Relaxed structures: Pm-3m LiTl(110) on Fm-3m TaN(100)

6 cells of LiTl(110) on 10 of TaN(100), with [001] along [01-2]; the film is strained by +1.2% and −4.6% in the plane and +1.8% along its normal. The learned potential PET-MAD placed the film on the substrate, for up to three pairs of terminations. DFT then relaxed up to 6 Å on each side of the interface, with the rest of the substrate held and the rest of the film rigid, and the same atoms of each slab alone.

The interface (30 Li, 60 N, 60 Ta and 30 Tl atoms), relaxed in r2SCAN+rVV10:
180
Lattice="3.1032 9.3095 0 -9.3095 3.1032 0 0 0 38.4" pbc="T T F"
N -6.484 3.003 7.259
N -3.381 3.003 7.259
N -0.277 3.003 7.259
N -6.484 6.106 7.259
N -3.381 6.106 7.259
N -0.277 6.106 7.259
N -6.484 9.209 7.259
N -3.381 9.209 7.259
N -0.277 9.209 7.259
N 2.826 9.209 7.259
Ta -1.831 1.448 7.62
Ta -8.037 4.551 7.62
Ta -4.934 4.551 7.62
Ta -1.831 4.551 7.62
Ta 1.272 4.551 7.62
Ta -4.934 7.654 7.62
Ta -1.831 7.654 7.62
Ta 1.272 7.654 7.62
Ta -4.934 10.757 7.62
Ta -1.831 10.757 7.62
Ta -6.444 3.025 9.545
Ta -3.341 3.025 9.545
Ta -0.238 3.025 9.545
Ta -6.444 6.128 9.545
Ta -3.341 6.128 9.545
Ta -0.238 6.128 9.545
Ta -6.444 9.231 9.545
Ta -3.341 9.231 9.545
Ta -0.238 9.231 9.545
Ta 2.865 9.231 9.545
N -1.789 1.476 9.796
N -7.995 4.58 9.796
N -4.892 4.58 9.796
N -1.789 4.58 9.796
N 1.314 4.58 9.796
N -4.892 7.683 9.796
N -1.789 7.683 9.796
N 1.314 7.683 9.796
N -4.892 10.786 9.796
N -1.789 10.786 9.796
N -6.507 3.011 11.8
N -3.404 3.011 11.8
N -0.301 3.011 11.8
N -6.507 6.114 11.8
N -3.404 6.114 11.8
N -0.301 6.114 11.8
N -6.507 9.217 11.8
N -3.404 9.217 11.8
N -0.301 9.217 11.8
N 2.802 9.217 11.8
Ta -1.844 1.462 12.011
Ta -8.05 4.565 12.011
Ta -4.947 4.565 12.011
Ta -1.844 4.565 12.011
Ta 1.259 4.565 12.011
Ta -4.947 7.668 12.011
Ta -1.844 7.668 12.011
Ta 1.259 7.668 12.011
Ta -4.947 10.771 12.011
Ta -1.844 10.771 12.011
Ta -6.402 2.927 14.011
Ta -0.078 3.02 14.044
Ta -3.366 3.134 14.012
Ta -3.272 6.022 14.026
Ta -0.337 6.257 14.021
Ta -6.284 9.227 14.016
Ta -0.12 9.178 14.004
Ta -3.455 9.324 14.003
Ta 2.739 9.261 14.019
N 1.285 4.785 14.129
Ta -6.601 6.164 14.053
N -1.803 1.589 14.234
N -7.966 4.436 14.243
N -1.662 4.518 14.248
N -5.011 4.637 14.185
N -4.849 7.567 14.198
N -1.895 7.795 14.193
N -1.701 10.722 14.19
N 1.381 7.574 14.277
N -4.96 10.906 14.303
N -3.414 2.972 16.228
N -6.326 6.186 16.25
N -3.331 6.159 16.249
N -0.193 9.118 16.197
N -6.424 9.151 16.241
N -3.395 9.371 16.204
N -6.417 3.025 16.308
N -0.31 3.025 16.287
Ta 1.321 4.485 16.263
N -0.289 6.085 16.283
N 2.836 9.318 16.261
Ta -4.845 4.612 16.384
Ta -1.868 7.75 16.393
Ta -4.769 7.773 16.448
Ta -1.75 10.663 16.4
Ta -1.86 1.444 16.482
Ta -1.884 4.522 16.484
Ta -7.976 4.636 16.465
Ta 1.39 7.63 16.522
Ta -5.008 10.832 16.546
Ta -6.493 2.934 18.44
N 1.341 4.625 18.393
Ta -6.619 5.988 18.429
Ta -0.088 6.301 18.405
Ta -3.276 9.01 18.448
Ta -0.195 9.46 18.45
Ta -0.069 2.943 18.487
Ta -3.291 3.213 18.488
Ta -3.304 5.947 18.499
N -4.955 7.59 18.549
Ta -6.46 9.309 18.506
N -4.991 4.558 18.553
N -1.561 4.611 18.633
N -1.682 7.664 18.573
Ta 2.894 9.178 18.586
N -1.809 10.83 18.555
N -1.723 1.565 18.713
N -7.997 4.411 18.711
N 1.291 7.82 18.828
N -4.795 10.67 18.814
Li -5.189 7.228 20.564
Li -1.74 1.851 20.749
Li -1.108 4.8 20.652
Li -4.518 10.234 20.845
Li 0.709 8.123 20.853
Tl -8.182 6.073 21.32
Tl -2.595 7.527 21.347
Tl -1.357 10.423 21.287
Tl -3.683 4.333 21.396
Li -6.439 3.719 21.537
Tl -7.131 8.982 21.461
Tl -6.149 12.343 21.638
Tl -0.227 6.695 23.411
Tl -1.289 3.564 23.575
Tl -4.85 8.353 23.643
Tl -5.832 5.348 23.696
Li -4.178 2.855 23.803
Li -3.001 5.964 23.835
Tl 0.851 9.839 23.751
Tl -3.903 11.373 23.781
Li -8.64 4.536 23.867
Li -7.754 7.541 23.863
Li -1.993 9.044 23.865
Li -6.749 10.591 23.86
Li -1.797 2.119 26.285
Li -6.452 3.671 26.285
Tl -3.607 4.446 26.285
Li -0.763 5.222 26.285
Tl -8.262 5.998 26.285
Li -5.417 6.774 26.285
Tl -2.573 7.55 26.285
Li 0.272 8.325 26.285
Tl -7.228 9.101 26.285
Li -4.383 9.877 26.285
Tl -1.538 10.653 26.285
Tl -6.193 12.204 26.285
Li -4.13 2.894 28.635
Li -8.785 4.445 28.635
Li -3.095 5.997 28.635
Li -7.75 7.548 28.635
Li -2.061 9.1 28.635
Li -6.716 10.651 28.635
Tl -1.28 3.668 28.812
Tl -5.935 5.22 28.812
Tl -0.246 6.771 28.812
Tl -4.9 8.323 28.812
Tl 0.789 9.874 28.812
Tl -3.866 11.426 28.812
Li -1.814 2.117 31.234
Li -6.469 3.669 31.234
Tl -3.626 4.441 31.151
Li -0.78 5.221 31.234
Tl -8.281 5.993 31.151
Li -5.435 6.772 31.234
Tl -2.592 7.545 31.151
Li 0.254 8.324 31.234
Tl -7.247 9.096 31.151
Li -4.4 9.875 31.234
Tl -1.558 10.648 31.151
Tl -6.212 12.199 31.151

The strained slab of Pm-3m LiTl(110) alone (30 Li and 30 Tl atoms), relaxed in r2SCAN+rVV10:
60
Lattice="3.1032 9.3095 0 -9.3095 3.1032 0 0 0 23.04" pbc="T T F"
Li -1.731 2.182 6.481
Li -6.386 3.734 6.481
Li -0.693 5.283 6.485
Li -5.354 6.837 6.482
Li 0.333 8.388 6.48
Li -4.311 9.938 6.477
Tl -3.541 4.507 6.59
Tl -8.195 6.058 6.587
Tl -2.506 7.604 6.588
Tl -7.159 9.165 6.594
Tl -1.472 10.715 6.592
Tl -6.127 12.263 6.6
Tl -1.205 3.734 8.95
Tl -5.864 5.285 8.95
Tl -4.828 8.388 8.947
Tl 0.862 9.94 8.95
Tl -0.173 6.838 8.951
Tl -3.791 11.491 8.951
Li -4.049 2.959 9.142
Li -8.706 4.51 9.143
Li -3.019 6.061 9.143
Li -7.671 7.613 9.142
Li -1.983 9.163 9.139
Li -6.636 10.715 9.148
Li -1.711 2.178 11.535
Li -6.366 3.73 11.535
Tl -3.521 4.506 11.535
Li -0.677 5.282 11.535
Tl -8.176 6.057 11.535
Li -5.331 6.833 11.535
Tl -2.487 7.609 11.535
Li 0.358 8.385 11.535
Tl -7.142 9.161 11.535
Li -4.297 9.936 11.535
Tl -1.452 10.712 11.535
Tl -6.107 12.264 11.535
Li -4.044 2.953 13.885
Li -8.699 4.505 13.885
Li -3.01 6.056 13.885
Li -7.664 7.608 13.885
Li -1.975 9.159 13.885
Li -6.63 10.711 13.885
Tl -1.194 3.728 14.063
Tl -5.849 5.279 14.063
Tl -0.16 6.831 14.063
Tl -4.815 8.382 14.063
Tl 0.875 9.934 14.063
Tl -3.78 11.485 14.063
Tl -3.541 4.501 16.401
Tl -8.195 6.052 16.401
Tl -2.506 7.604 16.401
Tl -7.161 9.156 16.401
Tl -1.472 10.707 16.401
Tl -6.127 12.259 16.401
Li -1.728 2.177 16.484
Li -6.383 3.728 16.484
Li -0.694 5.28 16.484
Li -5.349 6.832 16.484
Li 0.34 8.383 16.484
Li -4.314 9.935 16.484
